Relaxed structures: amorphous Sn53Hf23In17Zn7 oxide

A learned potential made each cell by melting and quenching, and DFT then relaxed it at 0 K.

A cell of the glass, with its volume free (Hf8In6O65Sn19Zn2), relaxed in r2SCAN+rVV10:
100
Lattice="10.9488 0 0 0 10.9488 0 0 0 10.9488" pbc="T T T"
O 2.278 9.071 0.039
O 9.522 1.533 0.138
O 6.295 5.443 0.06
O 1.827 1.5 0.165
O 9.067 4.019 0.158
Zn 2.178 5.921 0.375
O 4.843 9.669 0.443
O 10.684 6.751 0.634
Zn 1.283 10.615 0.655
Sn 7.756 2.432 0.9
O 1.092 4.364 0.89
O 7.635 8.292 0.866
O 7.374 0.363 0.989
O 10.32 9.337 1.18
O 3.576 3.168 1.596
Sn 10.277 4.981 1.62
Hf 6.794 6.647 1.597
Hf 9.313 0.113 1.737
O 6.113 3.314 1.697
Sn 3.62 8.72 1.683
Hf 1.517 2.592 1.875
O 2.479 7.045 1.906
O 0.233 0.799 2.037
O 8.433 5.577 2.212
O 5.145 7.499 2.325
In 0.613 7.87 2.34
O 1.896 9.687 2.4
O 8.529 1.881 2.697
O 10.632 3.378 2.84
O 5.384 1.111 3.243
Sn 4.721 2.96 3.26
O 10.68 6.224 3.315
O 2.191 1.403 3.399
O 9.632 10.337 3.58
O 7.002 6.79 3.683
O 4.074 9.351 3.743
Hf 0.826 10.737 3.812
O 2.212 3.859 4.012
Sn 8.869 6.207 4.23
O 5.116 4.621 4.318
Hf 9.404 2.643 4.418
Sn 5.586 7.99 4.462
O 0.902 8.569 4.521
O 6.518 9.824 4.512
O 0.022 1.33 4.747
Sn 4.65 0.132 4.767
O 8.279 4.374 4.91
O 9.011 8.149 4.883
O 3.72 7.115 4.954
O 3.977 2.237 5.141
Hf 1.738 2.32 5.226
In 3.149 5.208 5.189
Sn 8.405 10.168 5.187
O 2.452 10.782 5.289
O 8.242 1.262 5.412
Sn 2.721 8.772 5.479
O 10.878 3.361 5.818
In 6.414 4.916 6.035
O 9.996 6.142 6.138
O 6.486 7.117 6.134
Sn 10.604 8.081 6.16
O 4.549 9.195 6.257
O 10.299 10.12 6.293
O 5.162 0.654 6.765
O 1.678 5.397 6.796
O 6.368 3.052 6.993
O 4.214 4.648 6.997
O 1.535 8.306 7.082
O 7.688 10.093 7.133
O 2.449 2.178 7.168
Sn 4.439 2.618 7.155
Sn 10.809 4.67 7.242
In 7.231 1.254 7.376
O 9.312 8.197 7.729
Sn 7.449 7.518 7.908
O 6.939 5.554 8.02
Hf 4.997 9.973 8.088
Hf 9.709 10.349 8.268
O 8.936 1.28 8.422
O 9.244 4.005 8.408
In 2.733 4.945 8.559
O 3.08 10.208 8.609
O 0.328 0.759 8.865
O 0.824 3.697 8.855
O 6.027 8.457 8.964
In 2.323 1.316 9.11
Sn 1.878 8.579 9.124
O 6.085 0.252 9.207
O 4.068 2.609 9.228
O 10.939 9.081 9.432
Sn 10.228 2.452 9.459
O 1.883 6.654 9.452
Sn 7.782 4.829 9.671
O 8.483 6.744 9.672
O 8.511 9.711 9.853
O 6.78 3.018 10.09
O 3.684 5.055 10.376
Sn 9.526 8.129 10.684
Sn 6.662 9.896 10.709
Sn 4.93 3.663 10.943

A cell of the glass, with its volume free (Hf8In6O64Sn18Zn3), relaxed in r2SCAN+rVV10:
99
Lattice="10.7251 0 0 0 10.7251 0 0 0 10.7251" pbc="T T T"
O 6.226 6.461 0.017
O 5.121 0.181 0.159
O 7.099 9.205 0.158
O 2.512 6.766 0.31
O 7.835 1.251 0.607
O 5.367 2.965 0.642
O 2.484 1.764 0.788
In 9.862 5.121 0.783
Hf 1.215 0.231 0.903
O 1.041 4.48 0.881
O 8.696 6.794 0.91
O 9.982 9.963 0.91
O 3.98 8.721 1.36
O 7.578 4.295 1.636
O 3.235 4.212 1.706
Sn 5.679 9.757 1.746
O 0.04 1.617 1.781
Sn 6.956 6.227 1.937
Zn 10.651 8.599 2.102
Sn 8.99 0.533 2.166
In 2.416 6.08 2.243
Hf 1.446 3.089 2.376
Sn 4.794 3.421 2.604
O 6.552 8.063 2.642
O 0.459 6.917 2.683
O 1.616 9.818 2.689
O 9.923 4.291 2.782
O 7.206 10.504 2.864
O 3.347 2.093 3.143
O 5.539 5.313 3.051
O 6.363 2.52 3.361
O 8.381 6.4 3.487
O 9.589 9.665 3.549
O 4.716 10.19 3.544
Sn 8.177 3.569 3.551
Sn 3.187 8.948 3.614
O 3.544 7.006 3.726
O 8.806 1.702 3.824
O 1.477 4.76 3.753
Sn 7.965 8.361 4.137
O 1.083 2.022 4.154
Hf 10.304 5.883 4.213
In 6.587 0.875 4.637
O 4.102 3.954 4.863
O 7.18 4.528 5.03
Sn 3.017 2.021 5.095
Hf 5.445 5.566 5.131
O 9.703 7.799 5.123
O 9.554 3.987 5.274
O 1.989 8.599 5.312
O 6.499 7.327 5.399
Hf 0.138 9.468 5.399
In 2.383 5.017 5.64
O 7.444 9.812 5.594
Sn 10.692 2.403 5.738
O 4.843 1.365 5.9
O 0.649 6.052 5.984
O 2.359 0.424 6.109
O 10.16 0.513 6.114
O 4.435 9.075 6.243
O 7.412 2.116 6.291
O 1.791 3.15 6.393
O 3.894 6.231 6.448
Hf 8.036 4.187 6.927
Sn 6.324 8.717 6.869
O 5.904 4.635 7.077
O 8.833 5.923 7.065
Sn 2.972 7.917 7.088
Zn 8.511 0.837 7.204
O 0.1 8.79 7.276
Sn 3.927 0.125 7.355
Zn 5.704 2.542 7.368
O 9.692 2.783 7.588
Sn 10.503 6.699 7.745
O 5.81 10.246 8.086
O 1.748 6.886 8.287
O 6.881 7.412 8.256
O 2.862 9.524 8.424
O 4.175 1.784 8.471
O 8.476 10.344 8.663
O 4.297 7.418 8.842
Hf 5.56 5.732 8.851
O 6.845 2.027 8.984
O 7.329 4.599 9.129
O 10.698 5.092 9.135
In 10.461 9.733 9.175
Sn 0.053 2.881 9.28
O 1.983 3.248 9.253
O 9.697 7.738 9.343
O 4.132 4.563 9.516
O 0.428 0.929 9.691
In 2.045 5.29 9.725
Sn 6.836 0.174 9.782
Sn 7.847 7.609 10.011
Sn 3.72 2.643 10.205
Sn 3.23 8.436 10.239
O 1.437 9.275 10.529
Hf 7.343 3.15 10.597
O 9.366 3.287 10.59

A cell of the glass, with its volume free (Hf8In6O65Sn19Zn2), relaxed in r2SCAN+rVV10:
100
Lattice="10.731 0 0 0 10.731 0 0 0 10.731" pbc="T T T"
Sn 5.513 10.466 0.091
Sn 9.763 5.393 0.225
O 0.864 6.263 0.196
O 5.545 3.634 0.463
O 5.125 7.35 0.514
O 0.021 3.63 0.623
O 3.9 1.045 0.677
O 2.5 8.887 0.718
O 6.805 1.007 1.038
Hf 7.448 2.947 1.006
Hf 7.303 7.658 0.991
O 9.401 7.26 1.118
Sn 0.534 8.14 1.117
Sn 8.646 10.625 1.084
O 1.149 1.454 1.389
O 9.049 1.781 1.699
O 8.791 4.434 1.82
O 5.106 9.542 1.808
Zn 4.784 4.542 2.012
Hf 3.798 7.955 2.041
O 10.408 9.859 1.994
O 7.853 9.215 2.317
Sn 2.928 1.106 2.469
O 6.78 6.62 2.519
Hf 10.645 2.745 2.598
O 1.689 7.333 2.56
O 6.469 3.679 2.757
O 4.061 6.054 2.855
O 3.816 3.03 3.045
O 2.222 10.069 3.247
Sn 7.757 5.187 3.439
O 0.711 4.482 3.455
O 1.602 2.085 3.672
In 6.33 9.611 3.697
O 4.411 0.514 3.854
O 4.627 8.338 3.92
In 5.594 2.265 4.022
Sn 0.17 10.242 3.985
O 9.991 1.379 4.075
Sn 0.666 6.432 4.05
O 9.292 6.355 4.056
O 7.095 0.755 4.213
O 0.057 8.302 4.464
O 8.331 3.56 4.58
Hf 2.382 3.741 4.59
O 6.254 5.488 4.907
O 2.388 5.824 4.928
Hf 4.4 6.534 4.853
O 9.15 9.968 5.247
Sn 3.247 10.142 5.2
O 7.103 8.302 5.269
Hf 8.556 1.247 5.484
Hf 9.067 7.828 5.53
O 4.092 4.203 5.621
O 2.891 8.206 5.582
O 1.302 10.67 5.569
O 6.193 2.472 6.024
O 1.143 3.267 6.102
Sn 7.269 4.232 6.194
O 0.215 6.538 6.264
O 3.349 1.181 6.362
O 5.079 10.089 6.444
O 8.435 5.899 6.562
O 8.772 3.026 6.957
O 4.237 6.673 6.991
In 1.305 1.396 7.062
Sn 1.983 7.25 7.081
In 6.837 9.235 7.151
O 9.956 0.715 7.256
Sn 5.184 1.228 7.278
In 10.718 4.577 7.287
O 7.372 0.582 7.412
Sn 4.154 4.741 7.564
O 8.78 8.265 7.622
O 1.286 9.129 7.7
O 6.33 4.804 7.867
O 2.018 5.266 7.86
O 4.127 2.853 8.146
In 10.062 9.672 8.4
Sn 7.833 6.216 8.45
O 6.395 7.656 8.455
Sn 8.854 1.871 8.603
O 0.103 2.763 8.624
O 9.7 5.469 8.911
O 1.909 0.756 9.141
O 2.654 7.519 9.054
O 5.509 1.145 9.306
Sn 4.64 7.342 9.302
O 4.357 9.447 9.419
O 4.201 5.381 9.499
Sn 2.247 9.493 9.524
O 8.047 3.127 9.869
Zn 2.216 5.425 9.908
O 9.448 0.468 9.955
Sn 4.307 2.618 10.124
O 0.306 9.077 10.109
Sn 1 2.215 10.304
O 2.551 3.468 10.424
O 7.702 6.068 10.432
O 7.291 9.43 10.508

A cell of the glass, with its volume free (Hf8In6O64Sn18Zn3), relaxed in r2SCAN+rVV10:
99
Lattice="10.8231 0 0 0 10.8231 0 0 0 10.8231" pbc="T T T"
O 1.281 1.738 0.149
O 8.921 5.159 0.135
Sn 9.933 3.443 0.209
Sn 7.707 0.294 0.302
O 4.079 2.349 0.367
Sn 2.813 7.101 0.372
O 6.069 5.425 0.63
In 0.244 9.352 0.62
O 7.979 7.542 0.768
O 0.737 4.368 1.024
Sn 2.797 0.893 1.186
In 5.877 7.921 1.164
Sn 5.818 3.444 1.254
O 1.042 7.419 1.332
O 6.401 9.902 1.434
O 9.479 10.715 1.351
O 6.668 1.578 1.618
Sn 7.89 5.833 1.766
O 1.913 10 1.824
O 3.871 7.828 1.943
O 9.762 2.842 2.167
O 2.658 2.672 2.385
O 7.508 4.008 2.396
O 4.063 0.392 2.727
Sn 0.916 3.491 2.864
O 4.857 4.109 2.896
O 6.472 6.757 2.937
O 9.532 5.706 3.007
Sn 6.064 0.168 3.15
Sn 9.629 0.881 3.073
Sn 0.46 6.806 3.153
O 0.715 1.396 3.338
Hf 3.231 9.244 3.302
O 1.68 5.3 3.461
O 10.359 8.465 3.726
O 7.914 10.604 3.777
In 3.861 2.496 4.025
Hf 8.865 4.008 4.099
Hf 5.484 5.587 4.228
O 5.098 9.406 4.198
O 1.943 7.897 4.259
O 8.603 2.064 4.475
O 5.675 1.623 4.627
O 10.801 3.613 4.634
O 2.372 10.31 4.81
O 7.01 4.401 4.926
O 10.169 0.051 4.995
O 4.213 6.901 5.016
Hf 0.658 9.324 5.211
Zn 0.611 1.794 5.329
O 4.465 4.076 5.47
Sn 8.322 0.43 5.754
O 2.576 2.171 5.76
O 6.599 6.865 5.873
O 9.246 5.023 5.95
Hf 5.352 8.432 6.03
Sn 6.221 3.008 6.141
In 2.422 6.793 6.2
O 6.832 9.965 6.27
Zn 2.821 0.29 6.509
O 0.559 7.92 6.687
O 1.62 4.935 6.826
O 7.634 1.877 6.974
O 3.517 8.353 7.036
O 10.713 2.316 7.073
Sn 3.249 3.648 7.091
Sn 7.888 6.02 7.131
O 1.006 10.468 7.166
Sn 10.596 4.286 7.328
O 4.876 2.421 7.491
O 9.146 10.484 7.496
O 6.818 4.332 7.674
O 8.659 7.974 7.871
O 3.959 0.038 7.968
O 4.039 5.276 7.979
O 5.694 8.711 8.115
Hf 10.573 9.122 8.205
Sn 7.389 9.721 8.242
O 9.471 5.552 8.397
O 2.684 2.534 8.74
In 0.732 1.391 8.792
Zn 7.486 2.655 8.818
O 6.998 6.46 9.019
Sn 3.864 9.102 8.976
Hf 4.632 1.478 9.319
O 0.226 3.556 9.316
O 6.516 0.628 9.363
Hf 5.385 5.376 9.45
O 2.187 8.326 9.737
O 0.253 10.437 9.671
Sn 8.797 6.931 9.828
O 5.893 3.343 9.939
O 10.469 7.934 9.915
O 8.237 9.555 10.005
O 4.69 7.522 10.226
O 8.672 2.054 10.269
O 3.823 10.704 10.45
In 2.239 3.616 10.573
O 3.41 5.282 10.667

A cell of the glass, with its volume free (Hf8In6O65Sn19Zn2), relaxed in r2SCAN+rVV10:
100
Lattice="10.7754 0 0 0 10.7754 0 0 0 10.7754" pbc="T T T"
Sn 10.443 8.117 0.236
Sn 4.351 3.393 0.251
Sn 3.017 6.702 0.471
O 4.107 8.448 0.529
O 8.768 0.827 0.805
In 6.643 0.759 0.936
O 8.622 8.436 0.911
In 0.295 4.508 1.092
O 1.463 8.142 1.15
Sn 0.296 0.883 1.2
O 4.249 5.223 1.165
O 10 6.276 1.201
O 2.182 0.076 1.266
O 7.778 4.336 1.356
O 5.774 2.539 1.609
O 6.305 7.413 1.621
O 4.69 10.62 1.647
O 3.039 2.846 1.711
Hf 8.107 6.419 1.859
O 1.868 5.553 1.956
O 10.738 2.621 2.151
Hf 5.29 8.779 2.56
In 8.781 9.647 2.593
O 10.748 10.286 2.615
Sn 1.786 9.395 2.769
O 6.84 10.281 2.8
In 3.989 1.379 2.937
Sn 3.146 4.458 3.017
Sn 6.76 3.526 3.122
O 3.378 8.155 3.174
O 8.827 7.65 3.365
O 8.167 2.104 3.475
O 5.063 4.473 3.671
O 7.944 5.152 3.678
O 2.645 0.081 3.941
Sn 9.915 2.798 4.078
O 0.529 4.175 4.059
O 5.6 1.816 4.225
O 5.763 8.141 4.301
O 1.022 8.261 4.336
O 3.053 2.79 4.397
O 2.7 5.514 4.698
In 7.055 0.429 4.752
O 8.995 9.926 4.798
O 0.061 1.29 4.96
Sn 2.8 7.469 5.044
Hf 9.847 7.968 5.048
Zn 4.814 3.424 5.391
Sn 2.03 1.372 5.471
O 10.116 6.073 5.608
O 6.82 3.719 5.663
Sn 8.17 5.29 5.711
Hf 0.986 4.82 5.884
O 9.409 3.654 6.007
O 7.932 7.259 6.085
O 8.307 1.212 6.2
Sn 5.975 8.018 6.243
O 3.82 8.636 6.27
O 6.343 9.983 6.332
Hf 9.984 0.034 6.506
O 5.303 6.188 6.497
O 1.284 10.487 6.455
O 1.761 6.675 6.592
O 3.609 0.875 6.657
O 1.611 2.972 6.77
O 10.145 8.795 6.868
Sn 7.699 2.741 7.255
O 4.425 3.686 7.278
Sn 2.8 9.848 7.615
O 6.072 1.539 7.864
O 7.51 4.76 7.947
O 0.48 4.936 7.893
O 10.451 1.512 7.951
Zn 8.704 8.135 8.048
Sn 5.368 5.206 8.206
Hf 4.076 1.948 8.296
O 6.748 8.235 8.254
O 8.576 10.342 8.302
Sn 6.505 10.363 8.324
Sn 1.058 6.827 8.436
Hf 0.856 3.123 8.749
O 4.536 9.902 8.749
O 2.055 8.489 8.878
O 2.513 0.553 9.06
O 8.181 2.398 9.223
O 10.075 7.391 9.197
O 2.842 3.278 9.464
O 4.552 6.528 9.47
Sn 9.461 0.817 9.625
O 5.829 3.935 9.759
O 10.071 4.171 10.049
Hf 8.052 4.372 10.126
O 1.629 5.921 10.113
O 4.683 1.446 10.283
O 0.356 1.935 10.343
In 6.114 7.786 10.268
O 6.575 9.99 10.33
O 7.622 6.287 10.394
O 10.651 10.122 10.505
Sn 3.604 10.436 10.599

A cell of the glass, with its volume free (Hf8In6O64Sn18Zn3), relaxed in r2SCAN+rVV10:
99
Lattice="10.8474 0 0 0 10.8474 0 0 0 10.8474" pbc="T T T"
In 2.672 2.634 0.037
Sn 5.734 1.208 0.241
O 1.122 7.036 0.206
O 6.424 6.886 0.444
O 1.642 4.383 0.547
O 9.531 2.987 0.653
In 5.283 4.911 0.663
Sn 4.762 8.195 0.89
O 2.824 9.138 0.898
O 1.342 1.455 1.101
O 4.535 2.944 1.207
O 5.414 10.293 1.315
O 9.98 0.13 1.433
O 7.274 4.558 1.432
O 3.924 6.294 1.424
O 7.27 1.574 1.469
Sn 8.218 6.729 1.518
Sn 1.98 5.998 1.63
Hf 1.404 10.338 1.702
O 9.878 5.951 2.301
O 8.262 8.601 2.404
In 8.196 10.709 2.406
In 8.488 3.133 2.578
O 5.041 8.293 2.853
O 2.884 0.293 2.965
O 0.791 8.979 2.975
Zn 4.801 2.896 3.125
Sn 4.702 10.241 3.31
O 1.61 5.844 3.522
O 7.324 6.461 3.456
O 3.011 3.164 3.729
O 10.274 3.569 3.697
O 8.529 1.464 3.895
O 6.584 3.237 3.932
O 6.664 10.387 3.926
Sn 10.443 5.541 4.191
Sn 8.1 8.194 4.341
O 4.837 1.247 4.416
O 4.705 5.547 4.367
Zn 4.696 7.504 4.605
Sn 2.635 1.441 4.726
Sn 0.118 9.387 4.723
O 9.093 9.916 4.739
O 0.687 0.601 4.765
Sn 6.61 5.083 4.757
O 3.714 9.332 4.82
O 9.919 7.41 4.932
Hf 6.822 1.261 5.072
In 2.815 4.782 5.099
In 10.126 2.111 5.205
O 8.606 4.933 5.28
O 6.677 7.885 5.637
O 0.882 5.543 5.843
O 1.983 2.95 6.011
O 1.073 8.622 6.244
O 2.988 0.461 6.434
O 8.139 2.2 6.4
O 4.267 7.587 6.534
O 6.461 4.354 6.645
O 7.218 10.745 6.645
Hf 3.008 9.173 6.708
O 10.364 3.316 6.9
O 3.76 4.94 7.1
Hf 8.518 4.244 7.231
Hf 0.415 6.819 7.335
Sn 6.499 8.973 7.312
O 5.576 1.837 7.515
O 9.318 6.138 7.711
O 4.798 9.856 7.719
Sn 1.32 3.393 7.827
Sn 5.102 3.724 8.128
O 2.317 7.42 8.102
Sn 7.668 1.149 8.199
Sn 3.862 0.745 8.268
Sn 4.208 6.622 8.282
O 8.3 8.757 8.257
O 6.18 7.276 8.373
O 3.237 2.761 8.579
O 0.907 5.196 8.564
O 2.441 10.094 8.553
O 8.639 2.798 8.835
O 7.324 4.956 8.869
O 0.073 8.157 8.856
O 9.454 0.448 9.241
Hf 8.02 6.857 9.158
O 0.887 2.337 9.473
O 6.714 0.192 9.635
O 4.557 5.085 9.551
Sn 9.671 9.403 9.725
O 4 7.914 9.898
Hf 1.975 8.584 9.859
O 6.131 2.991 9.997
O 3.921 0.939 10.279
Hf 8 3.816 10.44
Zn 0.186 5.36 10.383
O 9.076 5.599 10.557
O 0.61 9.986 10.598
O 8.677 8.069 10.749
Sn 10.529 1.418 10.785
